Relaxed surfaces of Rb2Sr2GeNb2O10 (P4/mmm)

Miller indices refer to the conventional cell with roughly a = 4.0 Å, c = 30.1 Å. A slab's termination, or an adsorbate's site, needn't be the most stable one. Unless it was free, the lattice is the bulk crystal's, which may come from another functional.

A (001) slab (2 Ge, 4 Nb, 20 O, 4 Rb and 4 Sr atoms), relaxed in r2SCAN with the first 24 atoms held:
34
Lattice="3.964 0 0 0 3.964 0 0 0 43.355" pbc="T T F"
O 0 0 12.317
Sr 1.982 1.982 12.348
Ge 0 0 14.15
O 1.982 0 14.149
O 0 1.982 14.149
O 0 0 16.003
Sr 1.982 1.982 16.003
Ge 0 0 17.857
O 1.982 0 17.857
O 0 1.982 17.857
O 0 0 19.689
Sr 1.982 1.982 19.658
O 1.982 0 21.63
O 0 1.982 21.63
Nb 0 0 21.822
O 0 0 23.663
Rb 1.982 1.982 24.056
Rb 0 0 26.667
O 1.982 1.982 27.073
Nb 1.982 1.982 28.923
O 1.982 0 29.12
O 0 1.982 29.12
Sr 0 0 31.036
O 1.982 1.982 31.036
Rb 1.982 1.982 7.959
O 0 0 8.345
Nb 0 0 10.181
O 1.982 0 10.372
O 0 1.982 10.372
O 1.982 0 32.956
O 0 1.982 32.956
Nb 1.982 1.982 33.152
O 1.982 1.982 34.998
Rb 0 0 35.4

A (100) slab (6 Ge, 12 Nb, 60 O, 12 Rb and 12 Sr atoms), relaxed in r2SCAN with the first 34 atoms held:
102
Lattice="3.964 0 0 0 30.0661 0 0 0 25.8099" pbc="T T F"
O 0 0 11.914
Ge 0 1.854 11.914
O 1.982 1.854 11.914
O 0 3.686 11.914
O 1.982 5.627 11.914
Nb 0 5.819 11.914
O 0 7.66 11.914
Rb 0 10.664 11.914
O 1.982 13.117 11.914
Sr 0 15.033 11.914
O 1.982 16.95 11.914
Rb 0 19.402 11.914
O 0 22.407 11.914
Nb 0 24.247 11.914
O 1.982 24.439 11.914
O 0 26.38 11.914
Ge 0 28.213 11.914
O 1.982 28.212 11.914
Sr 1.982 0 13.896
O 0 1.854 13.896
Sr 1.982 3.655 13.896
O 0 5.627 13.896
Rb 1.982 8.053 13.896
O 1.982 11.07 13.896
Nb 1.982 12.92 13.896
O 0 13.117 13.896
O 1.982 15.033 13.896
O 0 16.95 13.896
Nb 1.982 17.146 13.896
O 1.982 18.997 13.896
Rb 1.982 22.013 13.896
O 0 24.439 13.896
Sr 1.982 26.411 13.896
O 0 28.212 13.896
O 0 7.383 7.633
O 0 22.683 7.633
Rb 0 10.945 7.667
Rb 0 19.121 7.667
O 0 0 7.841
O 1.982 5.454 7.822
O 1.982 24.612 7.822
O 0 3.542 7.867
O 1.982 13.23 7.932
O 1.982 16.836 7.932
O 0 26.524 7.867
Nb 0 5.612 7.969
Nb 0 24.454 7.969
Ge 0 1.775 8.174
O 1.982 1.79 8.242
Sr 0 15.033 8.195
Ge 0 28.291 8.174
O 1.982 28.276 8.242
Rb 1.982 8.032 9.671
O 1.982 11.032 9.746
O 1.982 19.034 9.746
Rb 1.982 22.034 9.671
Nb 1.982 12.903 9.809
Nb 1.982 17.163 9.809
Sr 1.982 3.628 9.925
O 0 5.605 9.856
O 0 13.103 9.933
O 0 16.963 9.933
O 0 24.462 9.856
Sr 1.982 26.438 9.925
Sr 1.982 0 10.015
O 0 1.833 10.017
O 1.982 15.033 9.963
O 0 28.233 10.017
Sr 0 15.033 15.637
O 0 0 15.792
Ge 0 1.871 15.833
O 1.982 1.854 15.797
O 0 3.712 15.799
O 0 26.354 15.799
Ge 0 28.196 15.833
O 1.982 28.212 15.797
O 1.982 5.658 15.876
O 1.982 13.232 15.928
O 1.982 16.834 15.928
O 1.982 24.408 15.876
Nb 0 5.864 15.985
Nb 0 24.202 15.985
O 0 7.72 16.084
O 0 22.346 16.084
Rb 0 10.832 16.216
Rb 0 19.235 16.216
Sr 1.982 0 17.545
Sr 1.982 3.662 17.571
Sr 1.982 26.404 17.571
O 0 1.852 17.711
O 0 13.433 17.664
O 0 16.634 17.664
O 0 28.214 17.711
O 0 5.499 17.855
Nb 1.982 13.269 17.9
Nb 1.982 16.797 17.9
O 0 24.567 17.855
Rb 1.982 7.689 18.189
Rb 1.982 22.377 18.189
O 1.982 11.587 18.486
O 1.982 18.48 18.486
O 1.982 15.033 18.782

A (101) slab (6 Ge, 12 Nb, 60 O, 12 Rb and 12 Sr atoms), relaxed in r2SCAN with the first 42 atoms held:
102
Lattice="3.964 0 0 0 30.3263 0 0 0 29.2091" pbc="T T F"
O 1.982 14.127 12.398
O 0 29.29 12.398
Ge 0 0.801 12.64
O 1.982 0.802 12.64
O 0 16.027 12.649
Nb 1.982 16.222 12.674
O 0 2.618 12.88
O 1.982 18.056 12.916
O 1.982 4.542 13.134
Nb 0 4.733 13.159
Rb 1.982 21.047 13.31
O 0 6.558 13.399
O 0 23.452 13.628
Rb 0 9.536 13.792
Sr 1.982 25.407 13.885
O 1.982 11.968 14.113
O 0 27.193 14.121
Sr 0 13.868 14.363
Sr 1.982 29.031 14.363
O 0 0.542 14.605
O 1.982 15.768 14.614
Sr 1.982 2.328 14.841
Rb 0 18.199 14.934
O 0 4.283 15.098
O 0 21.178 15.327
Rb 1.982 6.689 15.416
Nb 0 23.003 15.567
O 1.982 23.193 15.593
O 1.982 9.679 15.81
O 0 25.118 15.846
Nb 1.982 11.514 16.052
O 0 11.709 16.077
Ge 0 26.934 16.086
O 1.982 26.934 16.086
O 1.982 13.609 16.328
O 0 28.772 16.328
Ge 0 0.283 16.57
O 1.982 0.283 16.57
O 0 15.509 16.578
Nb 1.982 15.704 16.604
O 0 2.1 16.81
O 1.982 17.538 16.846
O 1.982 11.64 7.295
O 1.982 15.019 7.522
Nb 1.982 13.163 8.178
O 1.982 18.343 8.442
O 0 13.283 8.451
Nb 1.982 16.577 8.711
O 0 16.381 8.931
Rb 1.982 21.92 9.098
Rb 0 10.552 9.294
O 0 24.084 9.719
O 1.982 12.706 10.128
Sr 1.982 25.872 10.231
O 0 27.661 10.316
O 1.982 16.197 10.646
Sr 0 14.405 10.689
Rb 0 18.71 10.739
Sr 1.982 29.518 10.693
O 0 1.038 10.77
Sr 1.982 2.858 11.161
O 0 4.735 11.219
O 0 21.655 11.198
Rb 1.982 6.856 11.311
Nb 0 23.488 11.523
O 1.982 10.252 11.642
O 1.982 23.676 11.662
O 0 25.595 11.994
Nb 1.982 12.028 12.118
O 0 12.225 12.144
Ge 0 27.428 12.176
O 1.982 27.447 12.228
O 1.982 4.032 17.059
Nb 0 4.238 17.109
O 0 6.016 17.528
Rb 1.982 20.494 17.498
O 0 22.947 17.634
Sr 1.982 24.904 17.824
Rb 0 9.365 17.889
O 1.982 11.501 17.989
Sr 0 13.393 18.038
O 0 26.713 17.968
Sr 1.982 28.518 18.225
O 0 0.078 18.485
O 1.982 15.187 18.479
Sr 1.982 1.79 18.558
Rb 0 17.266 19.031
O 0 3.596 19.062
Nb 0 22.675 19.502
O 0 20.877 19.575
O 1.982 22.814 19.679
O 1.982 26.508 19.73
Ge 0 26.506 19.801
O 0 24.72 19.864
Rb 1.982 5.69 20.011
O 1.982 30.096 20.133
Ge 0 30.003 20.313
O 0 28.214 20.376
O 1.982 3.001 20.73
Nb 0 3.048 20.977
O 0 1.122 21.355
O 0 4.517 21.954

A (101) slab (6 Ge, 12 Nb, 60 O, 12 Rb and 12 Sr atoms), relaxed in r2SCAN with the first 36 atoms held:
102
Lattice="3.964 0 0 0 30.3263 0 0 0 27.7262" pbc="T T F"
O 0 3.136 11.88
O 1.982 18.575 11.916
O 1.982 5.06 12.134
Nb 0 5.251 12.159
Rb 1.982 21.565 12.311
O 0 7.076 12.399
O 0 23.971 12.628
Rb 0 10.055 12.792
Sr 1.982 25.925 12.885
O 1.982 12.486 13.113
O 0 27.711 13.121
Sr 0 14.386 13.363
Sr 1.982 29.549 13.363
O 0 1.061 13.605
O 1.982 16.286 13.614
Sr 1.982 2.846 13.841
Rb 0 18.717 13.934
O 0 4.801 14.099
O 0 21.696 14.327
Rb 1.982 7.207 14.416
Nb 0 23.521 14.568
O 1.982 23.712 14.593
O 1.982 10.197 14.81
O 0 25.636 14.846
Nb 1.982 12.032 15.052
O 0 12.227 15.078
Ge 0 27.452 15.086
O 1.982 27.452 15.086
O 1.982 14.127 15.328
O 0 29.29 15.328
Ge 0 0.801 15.57
O 1.982 0.802 15.57
O 0 16.027 15.579
Nb 1.982 16.222 15.604
O 0 2.618 15.81
O 1.982 18.056 15.846
O 0 5.494 6.536
Rb 1.982 22.716 8.141
Nb 0 6.035 8.22
O 0 7.84 8.43
O 1.982 5.56 8.455
Rb 0 10.707 8.598
O 0 24.66 8.714
O 1.982 13.143 9.195
Sr 1.982 26.462 9.231
O 0 28.196 9.331
Sr 0 14.853 9.674
O 1.982 16.755 9.668
Sr 1.982 30.084 9.716
O 0 1.494 9.791
Rb 0 18.926 9.906
Sr 1.982 3.438 10.069
O 0 22.23 10.146
O 0 5.164 10.159
Rb 1.982 7.846 10.457
Nb 0 24.055 10.535
O 1.982 10.702 10.722
O 1.982 24.225 10.655
Nb 1.982 12.538 10.994
O 0 26.125 11.009
O 0 12.746 11.159
Ge 0 27.97 11.185
O 1.982 27.956 11.236
O 1.982 14.65 11.44
O 0 29.783 11.502
Ge 0 1.336 11.638
O 0 16.535 11.645
Nb 1.982 16.724 11.59
O 1.982 1.29 11.718
O 1.982 4.607 16.043
Nb 0 4.836 16.177
O 0 6.644 16.513
Rb 1.982 20.841 16.476
O 0 23.462 16.637
Sr 1.982 25.375 16.809
Rb 0 9.62 16.95
Sr 0 13.882 17.043
O 0 27.263 16.969
O 1.982 12.052 17.088
Sr 1.982 29.026 17.148
O 0 0.537 17.558
Sr 1.982 2.537 17.589
O 1.982 15.578 17.604
O 0 4.21 17.98
Nb 0 23.138 18.492
Rb 1.982 6.567 18.646
O 0 21.354 18.56
O 1.982 23.306 18.687
O 1.982 27.051 18.712
O 0 11.851 18.808
O 0 25.218 18.843
Ge 0 26.975 18.775
Nb 1.982 11.667 19.005
Rb 0 18.008 18.962
O 1.982 9.879 19.234
Ge 0 0.117 19.315
O 0 15.017 19.293
O 0 28.694 19.393
O 1.982 0.58 19.461
Nb 1.982 15.132 19.534
O 1.982 13.256 20.148
O 1.982 16.642 20.458

A (101) slab (6 Ge, 12 Nb, 60 O, 12 Rb and 12 Sr atoms), relaxed in r2SCAN with the first 36 atoms held:
102
Lattice="3.964 0 0 0 30.3263 0 0 0 27.7262" pbc="T T F"
O 0 3.136 11.88
O 1.982 18.575 11.916
O 1.982 5.06 12.134
Nb 0 5.251 12.159
Rb 1.982 21.565 12.311
O 0 7.076 12.399
O 0 23.971 12.628
Rb 0 10.055 12.792
Sr 1.982 25.925 12.885
O 1.982 12.486 13.113
O 0 27.711 13.121
Sr 0 14.386 13.363
Sr 1.982 29.549 13.363
O 0 1.061 13.605
O 1.982 16.286 13.614
Sr 1.982 2.846 13.841
Rb 0 18.717 13.934
O 0 4.801 14.099
O 0 21.696 14.327
Rb 1.982 7.207 14.416
Nb 0 23.521 14.568
O 1.982 23.712 14.593
O 1.982 10.197 14.81
O 0 25.636 14.846
Nb 1.982 12.032 15.052
O 0 12.227 15.078
Ge 0 27.452 15.086
O 1.982 27.452 15.086
O 1.982 14.127 15.328
O 0 29.29 15.328
Ge 0 0.801 15.57
O 1.982 0.802 15.57
O 0 16.027 15.579
Nb 1.982 16.222 15.604
O 0 2.618 15.81
O 1.982 18.056 15.846
O 0 5.497 6.534
Rb 1.982 22.719 8.14
Nb 0 6.035 8.218
O 0 7.841 8.43
O 1.982 5.561 8.457
Rb 0 10.694 8.595
O 0 24.657 8.715
O 1.982 13.148 9.197
Sr 1.982 26.461 9.232
O 0 28.194 9.333
Sr 0 14.855 9.674
O 1.982 16.75 9.67
Sr 1.982 30.081 9.718
O 0 1.495 9.794
Rb 0 18.935 9.909
Sr 1.982 3.436 10.071
O 0 22.226 10.147
O 0 5.165 10.159
Rb 1.982 7.837 10.458
Nb 0 24.053 10.537
O 1.982 10.702 10.719
O 1.982 24.221 10.653
Nb 1.982 12.536 10.993
O 0 26.122 11.008
O 0 12.746 11.159
Ge 0 27.967 11.188
O 1.982 27.954 11.236
O 1.982 14.649 11.443
O 0 29.783 11.501
Ge 0 1.335 11.642
O 0 16.535 11.645
Nb 1.982 16.726 11.592
O 1.982 1.291 11.718
O 1.982 4.604 16.046
Nb 0 4.825 16.177
O 0 6.635 16.516
Rb 1.982 20.849 16.486
O 0 23.452 16.636
Sr 1.982 25.382 16.805
Rb 0 9.617 16.978
Sr 0 13.894 17.048
O 0 27.245 16.964
O 1.982 12.051 17.093
Sr 1.982 29.029 17.164
O 0 0.546 17.542
Sr 1.982 2.517 17.591
O 1.982 15.569 17.599
O 0 4.209 17.984
Nb 0 23.148 18.494
Rb 1.982 6.466 18.648
O 0 21.36 18.598
O 1.982 23.31 18.675
O 1.982 27.043 18.717
O 0 11.901 18.826
Ge 0 26.977 18.774
O 0 25.214 18.85
Nb 1.982 11.705 19.014
Rb 0 18.154 19.153
Ge 0 0.14 19.317
O 1.982 9.928 19.267
O 0 15.069 19.302
O 0 28.706 19.344
O 1.982 0.594 19.482
Nb 1.982 15.184 19.531
O 1.982 13.312 20.145
O 1.982 16.7 20.458

A (102) slab (6 Ge, 12 Nb, 60 O, 12 Rb and 12 Sr atoms), relaxed in r2SCAN with the first 43 atoms held:
102
Lattice="3.964 0 0 0 31.0938 0 0 0 28.87" pbc="T T F"
O 0 14.873 12.308
Nb 0 22.435 12.252
O 1.982 22.621 12.301
O 0 30.36 12.292
Nb 1.982 15.063 12.358
Rb 0 8.29 12.622
Sr 1.982 1.007 12.751
O 1.982 16.853 12.83
O 0 24.498 12.796
O 1.982 10.662 13.247
O 0 2.914 13.254
Ge 0 26.269 13.263
O 1.982 26.269 13.263
Rb 1.982 19.769 13.599
Sr 0 12.515 13.736
O 0 28.062 13.736
Rb 1.982 5.26 13.873
O 1.982 14.368 14.225
O 0 22.116 14.218
Ge 0 29.854 14.208
O 1.982 29.854 14.209
O 1.982 8.177 14.642
O 0 0.532 14.676
Sr 1.982 24.022 14.72
Rb 0 16.739 14.85
Nb 1.982 9.966 15.114
O 1.982 2.409 15.171
Nb 0 2.594 15.219
O 0 10.156 15.164
O 0 25.764 15.18
O 0 19.645 15.616
O 0 4.374 15.689
O 1.982 12.009 15.652
Sr 1.982 27.556 15.652
O 0 13.863 16.141
Nb 0 21.425 16.085
O 1.982 21.61 16.134
O 0 29.349 16.125
Nb 1.982 14.053 16.191
Rb 0 7.28 16.455
O 0 23.487 16.629
Sr 1.982 31.091 16.584
O 1.982 15.842 16.663
O 0 22.778 7.384
O 0 26.081 8.398
Nb 0 24.113 8.54
Rb 0 10.012 8.614
O 1.982 24.145 8.778
Rb 1.982 21.391 9.23
O 1.982 11.827 9.446
Ge 0 27.375 9.617
O 0 29.181 9.678
O 1.982 27.282 9.8
Rb 1.982 6.284 9.876
Sr 0 13.549 10.173
O 1.982 15.258 10.423
O 0 23.33 10.362
Ge 0 30.753 10.528
O 1.982 9.203 10.593
O 1.982 30.826 10.582
O 0 1.522 10.683
Rb 0 17.535 10.898
Sr 1.982 25.041 11.1
O 0 5.197 11.212
Nb 1.982 11.01 11.194
O 1.982 3.336 11.273
O 0 11.138 11.317
Nb 0 3.326 11.433
O 0 26.749 11.376
O 0 20.723 11.576
O 1.982 12.968 11.899
Sr 1.982 28.553 11.929
O 0 1.939 16.973
O 1.982 25.251 17.021
O 1.982 9.748 17.088
Ge 0 25.264 17.117
Sr 0 11.531 17.313
O 0 27.055 17.454
Rb 1.982 19.114 17.664
O 1.982 28.803 17.946
O 0 21.16 17.996
Ge 0 28.858 18.037
O 1.982 13.208 18.068
Rb 1.982 4.387 18.221
Sr 1.982 23.076 18.308
O 0 30.615 18.355
O 0 9.385 18.766
O 1.982 1.349 18.871
O 0 24.781 18.913
O 1.982 7.373 18.985
Nb 1.982 9.132 18.973
Nb 0 1.588 19.214
Rb 0 15.202 19.219
Sr 1.982 26.674 19.24
O 0 3.324 19.613
O 0 12.413 19.64
O 0 28.308 19.808
Nb 1.982 12.468 19.955
Sr 1.982 30.251 20.195
O 1.982 10.563 20.348
O 0 0.605 20.784
O 1.982 13.862 21.031
